Relaxed structures from a DFT study of N on O's site next to Si on Hf's site in HfO2 (Pca21)

They can include metastable forms and reference structures, such as a clean host or a free molecule. Learned potentials proposed many of the starting structures, and made any amorphous part.

A periodic cell (Hf47NO95Si, charge +3), relaxed in HSE06:
144
Lattice="-5.245 -10.0681 5.0615 -5.245 5.0341 -10.1229 5.245 -5.0341 -10.1229" pbc="T T T"
Hf -0.104 -1.09 -17.844
O -1.261 -4.794 -16.356
O -1.376 -0.111 -16.421
O -3.196 -2.85 -15.895
Hf -2.481 -6.252 -15.159
Si 0.078 -4.658 -15.189
N 0.526 -2.917 -15.053
Hf -2.591 -1.129 -15.066
O -1.077 -4.94 -13.991
O -3.783 -5.19 -13.903
O -3.873 -0.155 -13.869
O -1.244 0.207 -13.907
O 0.774 -2.767 -13.648
O -4.519 -7.892 -13.401
O -4.499 -2.808 -13.407
O -1.851 -2.197 -13.425
O -1.927 -7.206 -13.343
Hf -5.424 -6.228 -12.656
Hf 2.481 -3.871 -12.702
Hf -2.787 -8.892 -12.643
Hf -0.156 -6.285 -12.586
Hf -2.789 -3.827 -12.626
Hf -0.188 -1.109 -12.641
Hf -2.812 1.225 -12.602
O -4.025 -10.3 -11.389
O -1.378 -9.846 -11.377
O -4.044 -5.235 -11.389
O 1.233 -5.204 -11.424
O -1.412 -4.861 -11.427
O 3.829 -4.828 -11.398
O -1.415 0.18 -11.387
O -4.048 -0.181 -11.346
O 1.866 -2.806 -10.994
O -5.995 -7.295 -10.899
O -3.348 -2.855 -10.872
O -0.727 -2.194 -10.898
O -3.33 -7.917 -10.837
O -0.697 -7.201 -10.791
O -5.974 -2.189 -10.831
O -3.34 2.172 -10.8
Hf -2.393 -11.141 -10.066
Hf -5.062 -8.904 -10.101
Hf 0.207 -8.891 -10.099
Hf -2.461 -6.211 -10.119
Hf 2.796 -6.206 -10.118
Hf -5.086 -3.886 -10.13
Hf 0.176 -3.856 -10.134
Hf -2.461 -1.177 -10.113
Hf -5.093 1.18 -10.084
O -3.84 -5.228 -8.864
O 1.426 -5.215 -8.858
O -6.471 -4.855 -8.869
O -1.21 -4.844 -8.879
O 4.036 -4.805 -8.868
O -1.234 0.197 -8.853
O -3.836 -10.228 -8.838
O -1.198 -9.862 -8.842
O -3.832 -0.189 -8.809
O -6.461 0.173 -8.819
O -1.886 -12.226 -8.295
O -4.544 -7.887 -8.324
O 0.763 -7.888 -8.289
O -7.174 -7.189 -8.298
O -1.91 -7.194 -8.296
O 3.398 -7.204 -8.288
O -4.526 -2.876 -8.336
O 0.743 -2.861 -8.342
O -7.162 -2.175 -8.286
O -1.9 -2.186 -8.332
O -4.545 2.167 -8.23
Hf -0.146 -11.237 -7.572
Hf -2.789 -8.862 -7.554
Hf 2.488 -8.876 -7.575
Hf -5.41 -6.2 -7.589
Hf -0.169 -6.207 -7.592
Hf -8.044 -3.886 -7.61
Hf -2.782 -3.879 -7.6
Hf 2.455 -3.868 -7.565
Hf -5.417 -1.229 -7.629
Hf -0.166 -1.175 -7.609
Hf -2.803 1.171 -7.582
O -4.045 -10.228 -6.319
O 1.274 -10.245 -6.312
O -1.394 -9.875 -6.321
O -9.265 -5.222 -6.337
O -4.021 -5.228 -6.33
O 1.191 -5.216 -6.302
O -6.637 -4.825 -6.33
O -1.404 -4.846 -6.324
O -4.091 -0.196 -6.266
O -1.452 0.173 -6.327
O -0.697 -12.221 -5.778
O -3.327 -7.888 -5.766
O -5.96 -7.204 -5.783
O -0.67 -7.21 -5.777
O -8.565 -2.871 -5.796
O -3.332 -2.867 -5.798
O 1.926 -2.904 -5.767
O -0.695 -2.174 -5.795
O -5.925 -2.133 -5.744
O -3.434 2.205 -5.57
Hf 0.173 -13.901 -5.092
Hf -2.458 -11.24 -5.073
Hf -7.678 -6.201 -5.07
Hf -5.067 -3.879 -5.061
Hf -2.418 -1.227 -5.059
Hf -5.077 -8.878 -5.038
Hf 0.194 -8.892 -5.045
Hf -2.442 -6.21 -5.05
Hf 0.142 -3.853 -5.045
O -3.944 -0.214 -3.889
O -3.833 -10.255 -3.798
O -1.185 -9.883 -3.801
O -9.093 -5.217 -3.818
O -3.844 -5.238 -3.798
O -6.472 -4.857 -3.794
O -1.227 -4.845 -3.775
O -1.246 0.185 -3.799
O -1.924 -12.26 -3.28
O -4.55 -7.901 -3.235
O -7.193 -7.211 -3.233
O -1.912 -7.214 -3.239
O -4.542 -2.9 -3.237
O 0.691 -2.851 -3.234
O -1.931 -2.167 -3.244
Hf -2.797 -8.898 -2.52
Hf -5.425 -6.213 -2.524
Hf -0.198 -6.211 -2.486
Hf -2.795 -3.882 -2.523
Hf -0.171 -1.169 -2.517
O -4.05 -10.266 -1.266
O -1.421 -9.915 -1.266
O -4.031 -5.237 -1.253
O -1.417 -4.839 -1.229
O -3.359 -7.898 -0.716
O -6.049 -7.241 -0.745
O -3.327 -2.846 -0.726
O -0.69 -2.147 -0.684
Hf -2.47 -11.257 0.003
Hf -5.086 -8.894 -0.001
Hf -2.471 -6.219 0.017
O -3.863 -10.267 1.253
O -3.828 -5.215 1.282
O -4.538 -7.898 1.801

A periodic cell (Hf47NO95Si, charge +1), relaxed in HSE06:
144
Lattice="-5.245 -10.0681 5.0615 -5.245 5.0341 -10.1229 5.245 -5.0341 -10.1229" pbc="T T T"
Hf -0.203 -1.088 -17.751
O -1.204 0.374 -16.593
O -1.406 -4.865 -16.434
O -0.887 -2.282 -15.992
N -2.387 -2.25 -15.848
Hf -2.456 -6.195 -15.16
Hf 0.177 -3.934 -15.181
Si -2.422 -1.223 -14.463
O -1.242 -0.061 -14.073
O -3.723 -0.315 -13.982
O -3.882 -5.263 -13.89
O -1.244 -4.83 -13.889
O -4.527 -7.916 -13.369
O -1.918 -7.206 -13.368
O -4.48 -2.861 -13.417
O 0.679 -2.872 -13.402
O -1.954 -2.14 -13.161
Hf 2.455 -3.862 -12.686
Hf -2.774 -8.907 -12.637
Hf -5.431 -6.274 -12.608
Hf -0.169 -6.229 -12.633
Hf -2.827 -3.951 -12.596
Hf -0.08 -1.196 -12.581
Hf -2.815 1.23 -12.602
O -1.386 0.197 -11.451
O -3.975 -10.318 -11.381
O -1.386 -9.868 -11.36
O -4.03 -5.23 -11.37
O 1.224 -5.213 -11.421
O -1.408 -4.867 -11.363
O 3.855 -4.827 -11.447
O -4.045 -0.169 -11.414
O 1.917 -2.854 -10.905
O -3.332 -7.912 -10.845
O -5.912 -7.157 -10.769
O -0.693 -7.21 -10.818
O -3.35 -2.872 -10.827
O -5.964 -2.187 -10.842
O -0.682 -2.163 -10.806
O -3.327 2.181 -10.845
Hf -5.065 -8.93 -10.168
Hf 2.805 -6.184 -10.175
Hf -2.441 -11.248 -10.113
Hf 0.199 -8.887 -10.079
Hf -2.445 -6.23 -10.09
Hf -5.091 -3.875 -10.095
Hf 0.188 -3.869 -10.103
Hf -2.45 -1.177 -10.141
Hf -5.094 1.196 -10.103
O 1.425 -5.229 -8.898
O 4.026 -4.851 -8.949
O -3.843 -0.188 -8.879
O -1.226 0.201 -8.894
O -3.831 -10.263 -8.842
O -1.19 -9.878 -8.824
O -3.841 -5.244 -8.843
O -6.468 -4.853 -8.83
O -1.216 -4.835 -8.846
O -6.458 0.202 -8.833
O 3.412 -7.211 -8.453
O 0.736 -2.816 -8.375
O -1.896 -12.23 -8.296
O -4.58 -7.949 -8.281
O 0.781 -7.863 -8.261
O -7.154 -7.232 -8.306
O -1.914 -7.219 -8.306
O -4.552 -2.88 -8.301
O -7.153 -2.178 -8.315
O -1.933 -2.164 -8.324
O -4.525 2.198 -8.325
Hf -2.794 -8.892 -7.583
Hf 2.549 -8.802 -7.585
Hf -5.405 -6.22 -7.58
Hf -0.149 -6.182 -7.586
Hf -8.043 -3.858 -7.591
Hf -2.798 -3.863 -7.586
Hf -5.417 -1.194 -7.59
Hf -0.176 -1.171 -7.626
Hf -2.813 1.19 -7.606
Hf -0.146 -11.211 -7.548
Hf 2.455 -3.907 -7.53
O 1.061 -5.036 -6.442
O -4.022 -10.247 -6.294
O 1.224 -9.995 -6.267
O -1.446 -9.895 -6.285
O -9.272 -5.208 -6.328
O -4.055 -5.225 -6.312
O -1.476 -4.877 -6.307
O -6.666 -4.831 -6.309
O -4.027 -0.202 -6.345
O -1.42 0.194 -6.35
O -3.303 -7.885 -5.782
O -5.956 -7.197 -5.771
O -0.581 -7.217 -5.77
O -3.34 -2.862 -5.788
O -8.6 -2.786 -5.83
O 1.932 -2.842 -5.758
O -5.954 -2.164 -5.76
O -0.716 -2.188 -5.832
O -3.405 2.179 -5.769
O -0.682 -12.195 -5.746
Hf 0.176 -13.913 -5.073
Hf -5.07 -8.87 -5.051
Hf -5.071 -3.855 -5.054
Hf 0.154 -3.843 -5.094
Hf -2.447 -1.18 -5.092
Hf -2.481 -11.286 -5.02
Hf -7.69 -6.192 -5.044
Hf -2.442 -6.21 -5.04
Hf 0.028 -8.945 -4.949
O -3.846 -10.235 -3.787
O -9.082 -5.202 -3.801
O -3.799 -5.22 -3.779
O -1.149 -4.887 -3.78
O -6.449 -4.845 -3.781
O -3.855 -0.208 -3.823
O -1.227 0.179 -3.828
O -1.252 -9.915 -3.747
O -4.531 -7.875 -3.253
O -1.873 -7.265 -3.274
O 0.717 -2.909 -3.256
O -1.898 -2.19 -3.296
O -1.917 -12.257 -3.223
O -7.156 -7.195 -3.244
O -4.535 -2.871 -3.237
Hf -0.165 -1.176 -2.554
Hf -2.82 -8.901 -2.496
Hf -5.411 -6.199 -2.508
Hf -0.181 -6.246 -2.496
Hf -2.776 -3.851 -2.513
O -4.049 -10.253 -1.262
O -1.416 -9.873 -1.246
O -4.033 -5.225 -1.23
O -1.42 -4.867 -1.249
O -0.7 -2.182 -0.798
O -3.345 -7.884 -0.716
O -5.981 -7.222 -0.733
O -3.328 -2.859 -0.734
Hf -2.449 -11.241 0.011
Hf -5.087 -8.891 0.001
Hf -2.47 -6.204 0.029
O -3.845 -10.26 1.269
O -3.802 -5.197 1.323
O -4.545 -7.873 1.805

A periodic cell (Hf47NO95Si, charge -1), relaxed in HSE06:
144
Lattice="-5.245 -10.0681 5.0615 -5.245 5.0341 -10.1229 5.245 -5.0341 -10.1229" pbc="T T T"
Si -0.598 -1.635 -17.914
O -1.447 -4.869 -16.427
O -0.751 -2.11 -16.287
O -1.513 0.345 -16.237
Hf 0.132 -3.816 -15.201
Hf -2.463 -1.131 -15.181
Hf -2.468 -6.262 -15.149
Hf -5.083 -8.998 -15.036
O -3.814 -5.203 -13.907
O -1.196 -4.853 -13.918
O -3.814 -0.171 -13.913
O -1.188 0.162 -13.844
O -1.844 -2.233 -13.504
O -4.507 -7.851 -13.352
O -1.886 -7.217 -13.375
O -4.514 -2.841 -13.382
O 0.7 -2.841 -13.422
Hf -0.166 -6.207 -12.651
Hf -2.772 -3.853 -12.658
Hf 2.444 -3.854 -12.66
Hf -2.782 -8.91 -12.607
Hf -5.401 -6.219 -12.621
Hf -0.156 -1.172 -12.621
Hf -2.781 1.186 -12.628
O -3.945 -10.207 -11.358
O -1.348 -9.861 -11.382
O -4.03 -5.191 -11.387
O 1.214 -5.212 -11.397
O -1.41 -4.843 -11.387
O -4.046 -0.184 -11.376
O -1.428 0.175 -11.354
O 3.82 -4.83 -11.348
O -3.329 -2.828 -10.87
O 1.882 -2.842 -10.878
O -5.962 -2.184 -10.856
O -3.348 -7.837 -10.829
O -5.944 -7.176 -10.825
O -0.704 -7.198 -10.829
O -0.735 -2.185 -10.849
O -3.342 2.17 -10.829
Hf -2.488 -11.19 -10.153
Hf -5.072 -8.938 -10.153
Hf 0.17 -8.896 -10.115
Hf -2.452 -6.202 -10.112
Hf 2.815 -6.196 -10.128
Hf -5.076 -3.856 -10.121
Hf 0.177 -3.855 -10.109
Hf -2.464 -1.157 -10.084
Hf -5.105 1.184 -10.141
O -3.83 -5.2 -8.854
O 1.428 -5.239 -8.862
O -6.447 -4.845 -8.852
O -6.445 0.139 -8.852
O -3.847 -10.263 -8.831
O -1.237 -9.879 -8.849
O -1.202 -4.839 -8.846
O -3.827 -0.07 -8.835
O -1.183 0.18 -8.839
N 4.21 -5.205 -8.658
O 3.285 -7.431 -8.414
O -4.513 -2.818 -8.352
O -4.654 2.385 -8.353
O -1.939 -12.24 -8.312
O -4.534 -7.894 -8.307
O 0.682 -7.923 -8.293
O -7.166 -7.205 -8.308
O -1.923 -7.191 -8.295
O 0.724 -2.867 -8.327
O -7.166 -2.193 -8.31
O -1.915 -2.167 -8.309
Hf -0.216 -11.294 -7.563
Hf -2.801 -8.89 -7.583
Hf -5.409 -6.218 -7.594
Hf -0.168 -6.22 -7.588
Hf -8.067 -3.864 -7.562
Hf -2.784 -3.858 -7.587
Hf 2.528 -3.93 -7.568
Hf -5.428 -1.19 -7.572
Hf -0.147 -1.194 -7.588
Hf 2.372 -9.011 -7.545
Hf -2.795 1.233 -7.545
O 1.168 -10.277 -6.298
O -4.038 -10.247 -6.31
O -1.423 -9.89 -6.309
O -9.302 -5.25 -6.334
O -4.025 -5.219 -6.325
O 1.205 -5.226 -6.327
O -6.652 -4.845 -6.323
O -1.405 -4.836 -6.321
O -4.088 -0.144 -6.323
O -1.45 0.2 -6.331
O -0.716 -12.285 -5.771
O -3.315 -7.892 -5.77
O 1.91 -7.893 -5.795
O -5.936 -7.226 -5.802
O -0.698 -7.204 -5.78
O -8.594 -2.85 -5.817
O -3.338 -2.836 -5.815
O 1.873 -2.809 -5.811
O -5.953 -2.189 -5.785
O -0.723 -2.157 -5.783
O -3.369 2.183 -5.768
Hf -7.683 -6.199 -5.056
Hf -2.438 -6.206 -5.054
Hf 0.181 -3.833 -5.066
Hf -2.474 -1.163 -5.064
Hf -2.426 -11.275 -5.05
Hf -5.069 -8.895 -5.048
Hf 0.167 -8.89 -5.04
Hf -5.063 -3.869 -5.048
O -8.831 -5.015 -3.919
O -3.808 -10.269 -3.785
O -1.198 -9.904 -3.777
O -3.771 -5.203 -3.785
O -6.335 -4.892 -3.784
O -1.18 -4.845 -3.789
O -3.856 -0.157 -3.821
O -1.228 0.2 -3.79
O -1.872 -12.325 -3.288
O -4.522 -7.892 -3.265
O -7.162 -7.209 -3.252
O -1.895 -7.219 -3.259
O 0.715 -2.851 -3.26
O -4.513 -2.843 -3.262
O -1.924 -2.162 -3.289
Hf -2.789 -8.899 -2.528
Hf -5.375 -6.212 -2.513
Hf -0.164 -6.207 -2.526
Hf -2.773 -3.836 -2.512
Hf -0.17 -1.167 -2.541
O -4.054 -10.231 -1.269
O -1.425 -9.873 -1.258
O -4.008 -5.23 -1.255
O -1.405 -4.858 -1.257
O -0.749 -2.227 -0.82
O -3.346 -7.885 -0.736
O -5.987 -7.217 -0.739
O -3.346 -2.866 -0.722
Hf -2.451 -11.245 0.008
Hf -5.089 -8.882 0
Hf -2.45 -6.225 0.008
O -3.843 -10.253 1.258
O -3.866 -5.268 1.274
O -4.552 -7.901 1.786

A periodic cell (Hf47NO95Si, charge +3), relaxed in DD-r2SCAN (21.2% exact exchange):
144
Lattice="-5.2256 -10.0338 5.043 -5.2256 5.0169 -10.086 5.2256 -5.0169 -10.086" pbc="T T T"
Hf -0.103 -1.089 -17.779
O -1.361 -0.102 -16.359
O -1.251 -4.774 -16.299
O -3.178 -2.849 -15.826
Hf -2.474 -6.231 -15.106
Si 0.074 -4.641 -15.135
N 0.522 -2.905 -14.994
Hf -2.578 -1.125 -15.013
O -3.778 -5.18 -13.855
O -1.082 -4.911 -13.941
O -1.245 0.212 -13.856
O -3.862 -0.161 -13.821
O 0.766 -2.764 -13.584
O -1.845 -2.185 -13.368
O -4.507 -7.873 -13.341
O -1.925 -7.173 -13.284
O -4.484 -2.807 -13.348
Hf 2.473 -3.857 -12.657
Hf -2.775 -8.864 -12.6
Hf -5.401 -6.203 -12.613
Hf -2.773 -3.82 -12.586
Hf -0.183 -1.103 -12.594
Hf -2.798 1.218 -12.557
Hf -0.156 -6.259 -12.541
O -4.018 -5.224 -11.351
O 1.238 -5.191 -11.385
O -1.396 -4.839 -11.385
O 3.824 -4.805 -11.358
O -4.001 -10.274 -11.35
O -1.364 -9.808 -11.338
O -4.024 -0.186 -11.307
O -1.401 0.186 -11.345
O 1.865 -2.803 -10.943
O -3.31 -7.9 -10.787
O -5.965 -7.262 -10.85
O -3.325 -2.853 -10.825
O -5.943 -2.174 -10.78
O -0.716 -2.179 -10.848
O -0.687 -7.168 -10.742
O -3.319 2.157 -10.749
Hf -5.044 -8.877 -10.067
Hf 0.206 -8.862 -10.063
Hf -2.452 -6.189 -10.083
Hf 2.786 -6.182 -10.083
Hf -5.064 -3.874 -10.096
Hf 0.176 -3.844 -10.097
Hf -2.451 -1.172 -10.077
Hf -2.385 -11.1 -10.033
Hf -5.073 1.174 -10.05
O -3.828 -10.2 -8.808
O -1.2 -9.821 -8.811
O -3.831 -5.215 -8.834
O 1.415 -5.202 -8.827
O -6.451 -4.832 -8.839
O -1.211 -4.822 -8.847
O 4.015 -4.785 -8.835
O -3.823 -0.193 -8.779
O -6.441 0.178 -8.789
O -1.234 0.202 -8.821
O -1.885 -12.176 -8.255
O -4.532 -7.868 -8.284
O -7.152 -7.157 -8.257
O -1.909 -7.162 -8.255
O -4.514 -2.873 -8.297
O 0.736 -2.858 -8.299
O -1.897 -2.172 -8.291
O 0.754 -7.868 -8.247
O 3.378 -7.174 -8.248
O -7.14 -2.16 -8.243
O -4.533 2.153 -8.19
Hf -5.387 -6.177 -7.563
Hf -0.166 -6.183 -7.566
Hf -8.012 -3.874 -7.584
Hf -2.769 -3.867 -7.574
Hf -5.394 -1.222 -7.602
Hf -0.164 -1.169 -7.581
Hf -2.79 1.166 -7.554
Hf -0.144 -11.196 -7.545
Hf -2.777 -8.834 -7.528
Hf 2.482 -8.849 -7.548
Hf 2.449 -3.857 -7.537
O -4.021 -10.197 -6.297
O 1.276 -10.216 -6.291
O -1.38 -9.835 -6.3
O -9.222 -5.21 -6.316
O -3.997 -5.215 -6.309
O 1.196 -5.203 -6.282
O -6.604 -4.803 -6.31
O -1.391 -4.823 -6.302
O -1.44 0.178 -6.304
O -4.073 -0.19 -6.243
O -5.93 -7.171 -5.751
O -8.527 -2.87 -5.764
O -3.315 -2.86 -5.769
O -0.686 -2.158 -5.761
O -0.686 -12.172 -5.745
O -3.307 -7.868 -5.735
O -0.661 -7.177 -5.746
O 1.928 -2.902 -5.734
O -5.896 -2.118 -5.711
O -3.41 2.19 -5.538
Hf 0.171 -13.857 -5.074
Hf -2.448 -11.199 -5.055
Hf -7.65 -6.177 -5.053
Hf 0.193 -8.862 -5.029
Hf -5.058 -8.85 -5.02
Hf -2.432 -6.187 -5.033
Hf -5.047 -3.866 -5.043
Hf 0.143 -3.842 -5.028
Hf -2.409 -1.219 -5.041
O -3.939 -0.217 -3.877
O -3.825 -10.225 -3.786
O -1.187 -9.843 -3.788
O -9.064 -5.204 -3.808
O -3.835 -5.224 -3.786
O -6.453 -4.834 -3.782
O -1.227 -4.823 -3.763
O -1.247 0.191 -3.787
O -1.921 -12.211 -3.258
O -4.538 -7.881 -3.213
O -7.172 -7.178 -3.211
O -1.909 -7.182 -3.217
O -4.53 -2.895 -3.215
O 0.683 -2.849 -3.211
O -1.931 -2.15 -3.222
Hf -2.783 -8.87 -2.513
Hf -5.402 -6.189 -2.516
Hf -0.194 -6.188 -2.478
Hf -2.782 -3.87 -2.514
Hf -0.168 -1.163 -2.51
O -4.025 -10.236 -1.263
O -1.405 -9.875 -1.264
O -4.008 -5.224 -1.25
O -1.403 -4.816 -1.227
O -3.337 -7.879 -0.702
O -6.019 -7.21 -0.732
O -3.307 -2.843 -0.712
O -0.68 -2.132 -0.67
Hf -2.459 -11.216 0.002
Hf -5.066 -8.866 -0.002
Hf -2.46 -6.196 0.016
O -3.854 -10.237 1.246
O -3.819 -5.202 1.275
O -4.527 -7.878 1.806

A periodic cell (Hf47NO95Si, charge +1), relaxed in DD-r2SCAN (21.2% exact exchange):
144
Lattice="-5.2256 -10.0338 5.043 -5.2256 5.0169 -10.086 5.2256 -5.0169 -10.086" pbc="T T T"
Hf -0.203 -1.085 -17.68
O -1.2 0.372 -16.525
O -1.394 -4.843 -16.374
O -0.884 -2.269 -15.916
N -2.394 -2.246 -15.78
Hf -2.447 -6.172 -15.103
Hf 0.176 -3.921 -15.123
Si -2.42 -1.216 -14.404
O -1.254 -0.049 -14.015
O -3.721 -0.319 -13.929
O -3.87 -5.247 -13.837
O -1.245 -4.807 -13.838
O -4.468 -2.857 -13.351
O -4.515 -7.894 -13.306
O -1.916 -7.173 -13.305
O 0.671 -2.868 -13.339
O -1.952 -2.124 -13.105
Hf -2.764 -8.877 -12.588
Hf -5.409 -6.248 -12.559
Hf -0.166 -6.206 -12.585
Hf 2.448 -3.85 -12.637
Hf -2.8 1.223 -12.557
Hf -2.812 -3.937 -12.547
Hf -0.078 -1.189 -12.533
O 1.228 -5.201 -11.378
O 3.85 -4.804 -11.402
O -4.019 -0.176 -11.37
O -1.371 0.204 -11.406
O -3.958 -10.287 -11.337
O -1.374 -9.828 -11.317
O -4.005 -5.218 -11.325
O -1.393 -4.844 -11.32
O 1.917 -2.851 -10.85
O -3.313 -7.892 -10.789
O -0.683 -7.178 -10.765
O -3.329 -2.869 -10.772
O -5.933 -2.171 -10.788
O -0.674 -2.148 -10.755
O -3.306 2.165 -10.792
O -5.883 -7.127 -10.717
Hf -2.431 -11.207 -10.073
Hf -5.048 -8.899 -10.124
Hf -2.435 -6.207 -10.051
Hf 2.795 -6.161 -10.136
Hf -5.071 -3.863 -10.056
Hf 0.188 -3.858 -10.064
Hf -2.441 -1.17 -10.101
Hf -5.073 1.19 -10.065
Hf 0.198 -8.858 -10.041
O 1.413 -5.218 -8.863
O 4.003 -4.827 -8.91
O -1.228 0.206 -8.859
O -3.825 -10.233 -8.808
O -1.192 -9.839 -8.79
O -3.833 -5.231 -8.809
O -6.45 -4.831 -8.798
O -1.217 -4.813 -8.811
O -3.835 -0.193 -8.844
O -6.439 0.206 -8.8
O 3.395 -7.181 -8.412
O -1.894 -12.181 -8.251
O -7.133 -7.198 -8.262
O -1.913 -7.187 -8.26
O -4.54 -2.876 -8.256
O 0.729 -2.813 -8.331
O -7.131 -2.163 -8.271
O -1.931 -2.149 -8.28
O -4.514 2.184 -8.28
O -4.571 -7.93 -8.235
O 0.771 -7.843 -8.219
Hf -2.781 -8.864 -7.552
Hf 2.539 -8.774 -7.556
Hf -0.146 -6.159 -7.556
Hf -2.785 -3.851 -7.555
Hf -8.012 -3.846 -7.562
Hf -5.394 -1.187 -7.56
Hf -0.173 -1.166 -7.594
Hf -2.799 1.185 -7.575
Hf -0.144 -11.17 -7.517
Hf -5.384 -6.195 -7.55
Hf 2.448 -3.895 -7.501
O 1.065 -5.023 -6.413
O -3.998 -10.219 -6.27
O -1.432 -9.855 -6.261
O -9.229 -5.196 -6.303
O -4.031 -5.213 -6.287
O -1.462 -4.855 -6.282
O -6.633 -4.81 -6.285
O -4.004 -0.205 -6.32
O -1.406 0.2 -6.324
O 1.228 -9.969 -6.241
O -3.32 -2.858 -5.753
O -8.562 -2.785 -5.795
O -0.706 -2.173 -5.797
O -0.672 -12.146 -5.71
O -3.284 -7.866 -5.747
O -5.927 -7.164 -5.735
O -0.572 -7.184 -5.733
O 1.932 -2.839 -5.721
O -5.925 -2.149 -5.724
O -3.386 2.168 -5.734
Hf 0.175 -13.868 -5.052
Hf 0.155 -3.833 -5.071
Hf -2.437 -1.174 -5.07
Hf -2.47 -11.245 -4.999
Hf -5.051 -8.842 -5.031
Hf -7.663 -6.169 -5.024
Hf -2.433 -6.187 -5.021
Hf -5.052 -3.844 -5.033
Hf 0.033 -8.914 -4.93
O -3.837 -10.205 -3.772
O -9.055 -5.189 -3.785
O -3.792 -5.208 -3.764
O -1.154 -4.863 -3.763
O -6.432 -4.822 -3.766
O -3.847 -0.213 -3.806
O -1.228 0.185 -3.811
O -1.25 -9.874 -3.733
O -1.896 -2.175 -3.269
O -1.915 -12.206 -3.196
O -4.52 -7.855 -3.227
O -7.135 -7.163 -3.218
O -1.872 -7.231 -3.248
O -4.523 -2.869 -3.211
O 0.709 -2.906 -3.229
Hf -2.807 -8.872 -2.486
Hf -5.389 -6.175 -2.498
Hf -0.18 -6.22 -2.485
Hf -2.764 -3.84 -2.502
Hf -0.162 -1.171 -2.542
O -4.025 -10.224 -1.256
O -1.401 -9.833 -1.241
O -4.01 -5.213 -1.225
O -1.406 -4.844 -1.242
O -0.69 -2.166 -0.78
O -3.324 -7.865 -0.699
O -5.951 -7.189 -0.716
O -3.308 -2.856 -0.719
Hf -2.44 -11.199 0.012
Hf -5.068 -8.862 0.003
Hf -2.459 -6.181 0.032
O -3.837 -10.23 1.266
O -3.794 -5.185 1.32
O -4.533 -7.853 1.812
